Relaxed point defects in Pb2ZrTiO6 (I4mm)

Each is one defect in a periodic cell, named by the atoms that it adds and removes. Nearby atoms may have rearranged, and its site needn't be the most stable one. Unless it was free, the lattice is the bulk crystal's, which may come from another functional.

Sb in place of one Ti atom (O36Pb12SbTi5Zr6, charge +1), loosely relaxed in r2SCAN:
60
Lattice="8.5179 2.8393 -4.2139 -2.8393 8.5179 -4.2139 2.8393 8.5179 4.2139" pbc="T T T"
O 4.227 9.906 -6.911
Zr 5.675 11.359 -6.516
O 2.849 8.52 -4.764
O 5.714 5.741 -4.653
O 5.677 11.355 -4.546
Pb 5.682 8.3 -4.327
Pb 2.621 11.372 -4.31
Pb 5.658 14.423 -4.318
Pb -0.044 8.502 -4.244
O 1.38 4.304 -2.686
O 4.324 4.283 -2.709
O 7.066 4.29 -2.698
O 4.31 7.045 -2.692
O 7.074 7.031 -2.686
O -1.388 7.067 -2.673
O 1.37 7.06 -2.681
O -1.39 9.972 -2.688
O 1.36 9.972 -2.68
O 1.375 12.732 -2.685
O 4.302 15.67 -2.697
O 7.067 15.671 -2.677
O 4.29 9.978 -2.638
O 7.051 9.961 -2.639
O 7.077 12.727 -2.638
O 4.3 12.753 -2.647
Sb 5.678 11.358 -2.522
Zr 2.83 2.838 -2.402
Ti -0.007 5.686 -2.374
Ti 5.675 5.658 -2.372
Zr 2.847 8.514 -2.406
Zr 8.521 8.528 -2.406
Ti -0.024 11.356 -2.362
Zr 2.834 14.203 -2.364
Zr 8.523 14.188 -2.404
Ti 5.681 17.056 -2.368
O 5.677 5.658 -0.554
O 5.66 11.363 -0.558
O 0.011 5.68 -0.546
O -0.003 11.343 -0.544
O 2.919 2.833 -0.446
O 8.541 8.44 -0.441
O 2.774 8.486 -0.442
O 2.853 14.196 -0.415
Pb 2.842 5.697 -0.051
Pb 0.23 8.526 -0.123
Pb 5.672 8.544 -0.061
Pb 2.871 11.399 -0.064
Pb 5.634 14.163 -0.064
Pb -0.023 2.809 -0.045
Pb 8.517 11.362 -0.049
Pb -0.006 14.237 -0.038
O 1.455 4.199 1.522
O 1.477 7.137 1.536
O 4.221 7.143 1.52
O 1.481 9.889 1.53
O 4.234 9.877 1.513
O 7.162 9.905 1.502
O 1.461 12.829 1.535
Ti 2.862 8.521 1.859
O 2.868 8.509 3.68

Sb in place of one Ti atom (O36Pb12SbTi5Zr6, charge -1), loosely relaxed in r2SCAN:
60
Lattice="8.5179 2.8393 -4.2139 -2.8393 8.5179 -4.2139 2.8393 8.5179 4.2139" pbc="T T T"
O 4.377 9.72 -6.723
Zr 5.718 11.372 -6.596
O 2.704 8.361 -4.751
O 5.847 5.516 -4.621
O 5.897 11.195 -4.617
Pb 2.786 11.574 -4.466
Pb 5.679 8.642 -4.391
Pb 0.008 8.745 -4.376
Pb 5.763 14.432 -4.375
O 4.227 12.911 -3.113
O 4.155 10.021 -2.93
O 7.445 12.682 -2.896
O 4.399 7.129 -2.82
O 4.189 4.359 -2.739
O -1.272 7.122 -2.746
O -1.477 10.057 -2.69
O 1.487 12.647 -2.671
O 4.273 15.713 -2.749
O 7.228 6.843 -2.551
O 1.568 6.86 -2.572
O 6.991 15.515 -2.569
O 6.871 4.079 -2.472
O 6.837 9.633 -2.536
O 1.248 9.839 -2.523
Sb 5.703 11.434 -2.498
Zr 2.811 2.885 -2.379
O 1.172 4.115 -2.442
Ti 5.671 5.744 -2.419
Zr 2.845 8.559 -2.449
Zr 8.533 8.565 -2.386
Ti 0.04 11.434 -2.421
Zr 8.604 14.246 -2.382
Zr 2.845 14.269 -2.434
Ti 5.663 17.074 -2.397
Ti 0.007 5.719 -2.347
O 5.412 5.718 -0.603
O 0.004 11.466 -0.587
O -0.12 5.68 -0.515
O 3.063 8.453 -0.457
O 3.098 14.067 -0.474
O 8.714 8.465 -0.398
O 2.921 2.699 -0.349
Pb 0.215 8.71 -0.206
Pb 2.879 11.569 -0.16
Pb 5.648 14.387 -0.172
Pb 0.101 2.98 -0.096
Pb 2.871 5.891 -0.131
Pb 5.58 8.686 -0.129
O 5.227 10.969 -0.116
Pb -0.022 14.264 -0.074
Pb 8.539 11.551 -0.046
O 1.523 4.285 1.464
O 1.337 7.261 1.475
O 1.684 10.009 1.453
O 1.405 12.953 1.469
O 7.272 9.967 1.593
O 4.012 6.965 1.688
Ti 2.848 8.555 1.935
O 4.411 9.585 1.977
O 2.602 8.467 3.769

Sb in place of one Ti atom (O36Pb12SbTi5Zr6, atomic moments summing to 0.9 μB), loosely relaxed in r2SCAN:
60
Lattice="8.5179 2.8393 -4.2139 -2.8393 8.5179 -4.2139 2.8393 8.5179 4.2139" pbc="T T T"
O 4.377 9.725 -6.748
Zr 5.706 11.383 -6.59
O 2.711 8.38 -4.753
O 5.857 5.574 -4.612
O 5.904 11.229 -4.612
Pb 5.684 8.598 -4.389
Pb -0.017 8.762 -4.372
Pb 2.761 11.576 -4.442
Pb 5.684 14.46 -4.373
O 4.173 10.021 -2.885
O 4.288 12.861 -2.918
O 4.4 7.126 -2.779
O 4.253 15.715 -2.762
O 4.221 4.364 -2.74
O -1.28 7.113 -2.743
O -1.462 10.048 -2.746
O 1.551 6.869 -2.557
O 7.218 6.875 -2.554
O 1.233 9.833 -2.558
O 1.486 12.622 -2.608
O 7.382 12.556 -2.626
O 6.964 15.504 -2.577
O 1.21 4.127 -2.515
O 6.904 4.112 -2.494
O 6.849 9.683 -2.532
Sb 5.681 11.372 -2.496
Zr 2.834 2.887 -2.413
Ti -0.001 5.722 -2.367
Ti 5.686 5.733 -2.402
Zr 2.832 8.55 -2.439
Zr 8.548 8.561 -2.393
Ti 0.017 11.413 -2.395
Zr 8.561 14.234 -2.374
Zr 2.831 14.262 -2.395
Ti 5.663 17.077 -2.387
O 5.489 5.665 -0.562
O -0.059 11.339 -0.553
O -0.118 5.644 -0.525
O 3.017 8.449 -0.454
O 2.962 2.743 -0.407
O 8.697 8.442 -0.411
O 5.436 11.147 -0.372
O 3.048 14.087 -0.433
Pb 0.173 8.722 -0.179
Pb 0.075 2.986 -0.116
Pb 2.865 5.901 -0.132
Pb 5.607 8.672 -0.118
Pb 2.865 11.578 -0.131
Pb 8.545 11.559 -0.074
Pb -0.023 14.292 -0.07
Pb 5.647 14.363 -0.139
O 1.526 4.271 1.478
O 1.369 7.24 1.468
O 1.617 9.983 1.461
O 1.397 12.914 1.469
O 7.253 9.956 1.55
O 4.054 7.002 1.665
O 4.386 9.685 1.778
Ti 2.846 8.564 1.888
O 2.681 8.481 3.728
